Relaxed structures from a DFT study of interstitial F at the coherent twin boundary on (111) in Al (Fm-3m)

They can include metastable forms, forms that only their symmetry keeps from distorting, and reference structures, such as a clean host or a free molecule. Many lattices were held, and may come from another functional. Learned potentials proposed many of the starting structures, and made any amorphous part.

A periodic cell with the fault and a point defect at one site (192 Al and 1 F atoms), relaxed in r2SCAN:
193
Lattice="8.4618 -4.8854 0 0 9.7708 0 0 0 36.9409" pbc="T T T"
Al 5.641 -3.257 2.261
Al 1.41 -0.813 2.261
Al 4.231 -0.813 2.261
Al 7.051 -0.814 2.262
Al 0 1.628 2.261
Al 2.82 1.629 2.259
Al 5.64 1.628 2.261
Al 1.411 4.071 2.261
Al 4.23 4.071 2.261
Al 7.051 4.071 2.262
Al 0 6.514 2.261
Al 2.82 6.514 2.262
Al 7.052 -4.072 4.562
Al 2.82 -1.627 4.562
Al 5.641 -1.627 4.562
Al 1.41 0.814 4.561
Al 4.231 0.814 4.561
Al 7.05 0.814 4.562
Al 0 3.257 4.562
Al 2.82 3.257 4.561
Al 5.64 3.257 4.562
Al 1.411 5.7 4.562
Al 4.23 5.7 4.562
Al -0.001 8.143 4.562
Al 4.23 -2.442 6.856
Al 7.052 -2.443 6.856
Al 0 0.001 6.856
Al 2.82 0 6.857
Al 5.64 0.001 6.856
Al 1.41 2.443 6.857
Al 4.231 2.443 6.857
Al 7.05 2.443 6.856
Al 0 4.885 6.856
Al 2.82 4.885 6.856
Al 5.64 4.885 6.856
Al 1.41 7.329 6.856
Al 5.641 -3.257 9.172
Al 8.461 -3.257 9.173
Al 1.409 -0.814 9.173
Al 4.231 -0.814 9.173
Al 7.051 -0.814 9.172
Al 2.82 1.629 9.172
Al 5.641 1.628 9.173
Al 1.41 4.072 9.173
Al 4.23 4.072 9.173
Al 7.051 4.072 9.172
Al 0 6.514 9.172
Al 2.82 6.514 9.172
Al 4.23 -2.443 11.488
Al 7.051 -2.442 11.488
Al 0 0.001 11.489
Al 2.82 -0.001 11.487
Al 5.64 0.001 11.489
Al 8.461 0 11.488
Al 1.409 2.443 11.487
Al 4.231 2.443 11.487
Al 7.051 2.443 11.488
Al 2.82 4.885 11.489
Al 5.641 4.886 11.488
Al 1.41 7.328 11.488
Al 7.051 -4.07 13.785
Al 2.82 -1.627 13.78
Al 5.64 -1.629 13.785
Al 1.409 0.814 13.789
Al 4.231 0.814 13.789
Al 7.051 0.815 13.785
Al 0.001 3.256 13.78
Al 2.82 3.258 13.789
Al 5.639 3.256 13.78
Al 1.409 5.7 13.785
Al 4.231 5.7 13.785
Al 0 8.142 13.785
Al 5.641 -3.257 16.089
Al 1.41 -0.814 16.09
Al 4.23 -0.814 16.09
Al 7.064 -0.821 16.074
Al 0 1.629 16.09
Al 2.82 1.629 16.112
Al 5.641 1.629 16.09
Al 1.41 4.071 16.09
Al 4.231 4.071 16.09
Al 7.038 4.064 16.074
Al 0 6.514 16.089
Al 2.82 6.529 16.074
Al 5.688 -0.027 18.349
Al 2.82 4.94 18.349
Al 8.414 4.859 18.349
Al 7.062 -2.457 18.393
Al 4.238 -2.426 18.393
Al 2.82 0 18.414
Al 1.409 2.443 18.414
Al 4.231 2.443 18.414
Al 7.04 2.428 18.393
Al 0.018 4.883 18.393
Al 5.623 4.883 18.393
Al 1.403 7.345 18.393
Al 1.199 0.693 20.629
Al 4.442 0.693 20.629
Al 2.82 3.501 20.629
Al 5.701 -1.667 20.719
Al 2.82 -1.598 20.715
Al 7.115 0.782 20.719
Al 0.026 3.242 20.715
Al 5.615 3.242 20.715
Al 8.401 3.218 20.719
Al 6.987 5.667 20.719
Al 1.406 5.772 20.719
Al 4.234 5.772 20.719
F 2.82 1.629 21.316
Al 5.641 -3.257 23.046
Al 1.403 -0.804 23.044
Al 4.238 -0.804 23.044
Al 7.069 -0.825 23.045
Al 0.005 1.617 23.044
Al 5.635 1.617 23.044
Al 1.422 4.072 23.044
Al 4.218 4.072 23.044
Al 7.033 4.061 23.045
Al 0 6.514 23.046
Al 2.82 6.535 23.045
Al 2.82 1.629 23.313
Al 4.231 -2.438 25.356
Al 7.055 -2.445 25.356
Al 2.82 -0.024 25.429
Al 5.647 -0.003 25.357
Al 7.047 2.44 25.356
Al 1.389 2.455 25.429
Al 4.252 2.455 25.429
Al 0.004 4.883 25.356
Al 2.82 4.893 25.357
Al 5.637 4.883 25.356
Al 8.455 4.882 25.357
Al 1.41 7.333 25.356
Al 7.052 -4.069 27.684
Al 5.638 -1.629 27.684
Al 8.45 -1.622 27.704
Al 1.404 0.811 27.709
Al 4.237 0.811 27.709
Al 7.05 0.817 27.684
Al 2.82 3.264 27.709
Al 5.652 3.264 27.704
Al 1.408 5.698 27.684
Al 4.232 5.698 27.684
Al 0.002 8.142 27.684
Al 2.82 8.129 27.704
Al 4.233 -2.443 30.01
Al 7.049 -2.444 30.01
Al 2.82 -0.002 30.015
Al 5.644 -0.002 30.011
Al 1.408 2.444 30.015
Al 4.233 2.444 30.015
Al 7.053 2.441 30.01
Al 0 4.888 30.01
Al 2.82 4.889 30.011
Al 5.64 4.888 30.01
Al 8.458 4.884 30.011
Al 1.407 7.327 30.01
Al 5.641 -3.257 32.31
Al 1.41 -0.814 32.307
Al 4.23 -0.814 32.307
Al 7.052 -0.814 32.308
Al -0.001 1.629 32.307
Al 2.82 1.629 32.309
Al 5.641 1.629 32.307
Al 1.41 4.072 32.307
Al 4.231 4.072 32.307
Al 7.05 4.071 32.308
Al 0 6.514 32.31
Al 2.82 6.515 32.308
Al 7.051 -4.071 34.607
Al 2.82 -1.627 34.608
Al 5.64 -1.628 34.607
Al 1.41 0.814 34.609
Al 4.231 0.814 34.609
Al 7.051 0.815 34.607
Al 0 3.257 34.608
Al 2.82 3.257 34.609
Al 5.64 3.257 34.608
Al 1.41 5.699 34.607
Al 4.23 5.699 34.607
Al 0 8.143 34.607
Al 4.23 -2.443 36.905
Al 7.051 -2.442 36.905
Al 0 0.001 36.906
Al 2.82 0 36.906
Al 5.64 0.001 36.906
Al 8.461 0 36.905
Al 1.409 2.443 36.906
Al 4.231 2.443 36.906
Al 7.051 2.444 36.905
Al 2.82 4.885 36.906
Al 5.641 4.885 36.905
Al 1.41 7.328 36.905
